Relaxed structures: I4/m Nb5Se4(100) on I4/mmm Li2CN2(101)

2 cells of Nb5Se4(100) on 4 of Li2CN2(101), with [001] along [1-3-1]; the film is strained by +4.8% and −3.9% in the plane and +0.1% along its normal. The learned potential PET-MAD placed the film on the substrate, for up to three pairs of terminations. DFT then relaxed up to 6 Å on each side of the interface, with the rest of the substrate held and the rest of the film rigid, and the same atoms of each slab alone.

The interface (24 C, 48 Li, 48 N, 30 Nb and 24 Se atoms), relaxed in r2SCAN+rVV10:
174
Lattice="5.4528 4.7268 0 -3.6352 9.4536 0 0 0 50.4" pbc="T T F"
Li 1.818 4.276 7.437
Li 0 9.003 7.437
Li 3.635 9.003 7.437
Li 1.818 13.73 7.437
N 0.003 3.525 7.729
N 3.638 3.525 7.729
N -1.815 8.252 7.729
N 1.82 8.252 7.729
C 0.001 2.38 8.155
C -1.817 7.107 8.155
C 1.819 7.107 8.155
C 0.001 11.834 8.155
N 0 1.229 8.59
N -1.818 5.955 8.59
N 1.818 5.955 8.59
N 0 10.682 8.59
Li 0.001 5.126 8.991
Li 3.636 5.126 8.991
Li -1.817 9.853 8.991
Li 1.818 9.853 8.991
Li -0.003 1.141 10.651
Li -1.82 5.868 10.651
Li 1.815 5.868 10.651
Li -0.003 10.595 10.651
N -0.001 4.997 11.043
N 3.634 4.997 11.043
N -1.819 9.723 11.043
N 1.816 9.723 11.043
C -0.001 3.862 11.504
C 3.634 3.862 11.504
C -1.819 8.589 11.504
C 1.817 8.589 11.504
N 0 2.727 11.964
N -1.818 7.453 11.964
N 1.818 7.453 11.964
N 0 12.18 11.964
Li 1.818 1.848 12.33
Li 0 6.575 12.33
Li 3.635 6.575 12.33
Li 1.818 11.302 12.33
Li 0 2.547 14.008
Li -1.818 7.274 14.008
Li 1.818 7.274 14.008
Li 0 12.001 14.008
N 1.818 1.669 14.374
N 0 6.396 14.374
N 3.635 6.396 14.374
N 1.818 11.123 14.374
C 0 5.26 14.847
C 3.635 5.26 14.847
C -1.818 9.987 14.847
C 1.818 9.987 14.847
N 0 4.124 15.32
N 3.635 4.124 15.32
N -1.818 8.851 15.32
N 1.818 8.851 15.32
Li 1.818 3.246 15.686
Li 0 7.973 15.686
Li 3.635 7.973 15.686
Li 1.818 12.7 15.686
Li 0 3.945 17.364
Li 3.635 3.945 17.364
Li -1.818 8.672 17.364
Li 1.818 8.672 17.364
N 1.818 3.067 17.729
N 0 7.794 17.729
N 3.635 7.794 17.729
N 1.818 12.52 17.729
C 1.818 1.931 18.203
C 0 6.658 18.203
C 3.635 6.658 18.203
C 1.818 11.385 18.203
N 0 5.522 18.676
N 3.635 5.522 18.676
N -1.818 10.249 18.676
N 1.818 10.249 18.676
Li 1.818 4.644 19.042
Li 0 9.371 19.042
Li 3.635 9.371 19.042
Li 1.818 14.098 19.042
Li 0 5.343 20.719
Li 3.635 5.343 20.719
Li -1.818 10.07 20.719
Li 1.818 10.07 20.719
N 1.821 4.48 21.085
N -0.003 9.177 21.099
N 3.645 9.197 21.093
N 1.81 13.969 21.101
C 1.825 12.807 21.496
C 1.815 3.345 21.55
C 0.028 8.043 21.571
C 3.603 8.066 21.569
N 1.838 11.649 21.895
N 1.807 2.215 22.025
N 0.055 6.909 22.039
N 3.569 6.938 22.049
Li -0.006 10.821 22.333
Li -0.032 1.415 22.386
Li -1.788 6.084 22.374
Li 1.832 6.001 22.451
Li 1.843 11.521 23.905
Li 1.805 2.139 24.108
Li 0.039 6.763 24.089
Li 3.597 6.968 24.115
N 0.001 10.787 24.367
N -0.034 1.557 24.508
N -1.821 6.032 24.454
C -0.019 0.326 24.588
N 1.85 5.859 24.652
C 0.065 9.614 24.739
N 1.829 13.295 24.659
C -1.863 4.902 24.946
N 0.105 8.451 25.11
C 1.876 4.827 25.308
Li -1.85 7.86 25.373
N 3.556 8.503 25.419
Li 0.152 12.512 25.37
Li 1.797 7.688 25.775
Li -0.101 3.001 25.938
N 1.904 3.761 25.945
Se -1.877 9.971 27.295
Se 1.296 11.857 27.455
Nb 2.374 3.063 28.171
Nb 4.677 5.007 28.337
Nb -2.105 7.931 28.995
Nb 0.216 9.919 28.958
Se -0.3 2.94 29.166
Se 2.221 5.524 29.159
Nb -2.197 10.453 29.946
Nb 0.714 12.453 30.045
Se 2.519 10.465 30.503
Se -0.077 7.952 30.579
Nb 1.827 3.594 31.011
Nb 4.204 5.612 31.015
Nb -2.507 8.238 31.776
Nb -0.027 10.388 31.791
Se 0.079 5.083 32.221
Se 2.831 7.467 32.219
Se 1.107 1.292 32.596
Se 3.933 3.531 32.702
Nb 0.264 7.625 33.125
Nb 3.009 9.972 33.074
Nb -0.457 2.996 33.748
Nb 2.269 5.359 33.748
Se -2.112 7.598 34.4
Se 0.615 9.961 34.4
Nb -0.308 5.553 34.963
Nb 2.418 7.916 34.963
Se 1.495 3.514 35.528
Se 4.221 5.877 35.528
Nb -0.161 8.112 36.178
Nb 2.565 10.476 36.178
Nb -0.868 3.469 36.863
Nb 1.859 5.832 36.863
Se -1.804 9.911 37.104
Se 0.922 12.274 37.104
Se -0.659 5.958 37.709
Se 2.068 8.321 37.709
Nb 2.018 2.97 38.026
Nb 4.744 5.333 38.026
Nb -2.283 7.727 38.645
Nb 0.443 10.09 38.645
Se -0.276 2.87 39.446
Se 2.451 5.234 39.446
Nb -2.137 10.285 39.799
Nb 0.59 12.648 39.799
Se -0.41 8.316 40.509
Se 2.316 10.679 40.509
Nb 1.81 3.229 41.184
Nb 4.537 5.593 41.184
Nb -2.895 8.417 41.683
Nb -0.169 10.781 41.683
Se 1.078 1.324 42.976
Se 3.804 3.687 42.976

The strained slab of I4/m Nb5Se4(100) alone (30 Nb and 24 Se atoms), relaxed in r2SCAN+rVV10:
54
Lattice="5.4528 4.7268 0 -3.6352 9.4536 0 0 0 30.24" pbc="T T F"
Se -1.608 9.688 7.032
Se 1.078 12.101 7.42
Nb 2.142 2.508 8.459
Nb 5.214 5.168 8.458
Nb -2.205 7.96 8.991
Nb 0.192 10.041 8.985
Se 2.582 5.089 9.43
Se -0.22 2.814 9.697
Nb 0.684 12.556 10.151
Nb -2.101 10.26 10.421
Se 2.477 10.511 10.597
Se -0.302 8.207 10.825
Nb 4.329 5.606 11.448
Nb 1.819 3.427 11.453
Nb -2.728 8.035 12.112
Nb 0.218 10.576 12.109
Se 0.096 5.1 12.443
Se 2.812 7.458 12.441
Se 1.185 1.201 13.04
Se 3.916 3.564 13.073
Nb 0.274 7.616 13.326
Nb 2.978 10.001 13.267
Nb -0.435 2.973 13.98
Nb 2.292 5.336 13.98
Se -2.089 7.575 14.632
Se 0.638 9.938 14.632
Nb -0.285 5.53 15.195
Nb 2.441 7.893 15.195
Se 1.517 3.491 15.76
Se 4.244 5.854 15.76
Nb -0.139 8.089 16.41
Nb 2.588 10.453 16.41
Nb -0.845 3.446 17.096
Nb 1.882 5.809 17.096
Se -1.781 9.888 17.336
Se 0.945 12.251 17.336
Se -0.636 5.935 17.942
Se 2.091 8.298 17.942
Nb 2.041 2.947 18.258
Nb 4.767 5.311 18.258
Nb -2.26 7.704 18.878
Nb 0.466 10.068 18.878
Se -0.253 2.847 19.678
Se 2.474 5.211 19.678
Nb -2.114 10.262 20.031
Nb 0.612 12.625 20.031
Se -0.387 8.293 20.741
Se 2.339 10.656 20.741
Nb 1.833 3.206 21.417
Nb 4.559 5.57 21.417
Nb -2.873 8.394 21.915
Nb -0.146 10.758 21.915
Se 1.101 1.301 23.208
Se 3.827 3.664 23.208
